Relaxed structures: P4/mmm K2PtCl4(001) on Fm-3m KI(100)

1 cell of K2PtCl4(001) on 2 of KI(100), with [010] along [001]; the film is strained by +0.6% and +0.6% in the plane and −0.2% along its normal. The learned potential PET-MAD placed the film on the substrate, for up to three pairs of terminations. DFT then relaxed up to 6 Å on each side of the interface, with the rest of the substrate held and the rest of the film rigid, and the same atoms of each slab alone.

The interface (20 Cl, 12 I, 22 K and 5 Pt atoms), relaxed in r2SCAN+rVV10:
59
Lattice="4.9589 4.9589 0 -4.9589 4.9589 0 0 0 53.76" pbc="T T F"
I 0.001 0.001 7.038
I 0.001 4.96 7.038
K -2.477 2.482 7.072
K 2.482 2.482 7.072
K -4.947 4.968 10.544
K 0.012 4.968 10.544
I 2.476 2.48 10.56
I 2.476 7.439 10.56
I 0 0 14.057
K -2.479 2.479 14.057
K 2.479 2.479 14.057
I 0 4.959 14.057
K 0 0 17.564
I -2.479 2.479 17.564
I 2.479 2.479 17.564
K 0 4.959 17.564
I -0.005 4.939 20.938
I -0.017 0.05 21.115
K -2.449 7.441 21.095
K 2.428 7.455 21.114
K 0.013 4.736 24.188
I -2.368 7.457 24.749
I 2.312 7.529 24.837
K -0.035 0.893 26.494
K -0.074 6.553 27.11
Cl 0.079 3.819 28.655
Pt 2.377 3.834 28.889
Cl 2.406 6.144 28.888
Cl -2.599 6.474 28.893
Cl -0.266 8.831 29.048
K -0.102 1.455 30.87
K -0.099 6.268 30.907
Cl 0.065 3.879 32.909
Pt 2.382 3.852 32.906
Cl 2.41 6.169 32.906
Cl -2.602 6.494 32.904
Cl -0.259 8.784 32.906
K -0.096 1.371 34.926
K -0.096 6.333 34.926
Cl 0.065 3.879 36.948
Pt 2.382 3.852 36.944
Cl 2.41 6.169 36.944
Cl -2.602 6.494 36.943
Cl -0.259 8.784 36.945
K -0.096 1.371 38.965
K -0.096 6.333 38.964
Cl 0.065 3.879 40.986
Pt 2.382 3.852 40.983
Cl 2.41 6.169 40.983
Cl -2.602 6.494 40.981
Cl -0.259 8.784 40.983
K -0.101 1.376 42.953
K -0.096 6.33 43.064
Cl 0.062 3.854 45.035
Pt 2.38 3.852 44.991
Cl 2.381 6.168 45.037
Cl -2.582 6.495 45.005
Cl -0.264 8.805 45.019
K -0.086 1.365 46.742

The strained slab of P4/mmm K2PtCl4(001) alone (20 Cl, 10 K and 5 Pt atoms), relaxed in r2SCAN+rVV10:
35
Lattice="4.9589 4.9589 0 -4.9589 4.9589 0 0 0 33.6" pbc="T T F"
K -0.109 6.354 7.041
Cl 0.06 3.867 8.721
Pt 2.373 3.871 8.739
Cl 2.378 6.185 8.721
Cl -2.59 6.517 8.728
Cl -0.272 8.835 8.729
K -0.108 1.394 10.681
K -0.105 6.35 10.793
Cl 0.056 3.898 12.763
Pt 2.374 3.872 12.759
Cl 2.401 6.189 12.759
Cl -2.611 6.514 12.758
Cl -0.267 8.803 12.76
K -0.105 1.391 14.78
K -0.105 6.353 14.779
Cl 0.056 3.898 16.802
Pt 2.374 3.872 16.798
Cl 2.401 6.189 16.798
Cl -2.611 6.514 16.797
Cl -0.267 8.803 16.798
K -0.105 1.391 18.818
K -0.105 6.353 18.818
Cl 0.056 3.898 20.84
Pt 2.374 3.872 20.837
Cl 2.401 6.189 20.837
Cl -2.611 6.514 20.835
Cl -0.267 8.803 20.837
K -0.109 1.396 22.807
K -0.105 6.35 22.918
Pt 2.371 3.872 24.845
Cl 0.053 3.874 24.889
Cl 2.373 6.188 24.89
Cl -2.591 6.515 24.858
Cl -0.272 8.825 24.873
K -0.094 1.385 26.596
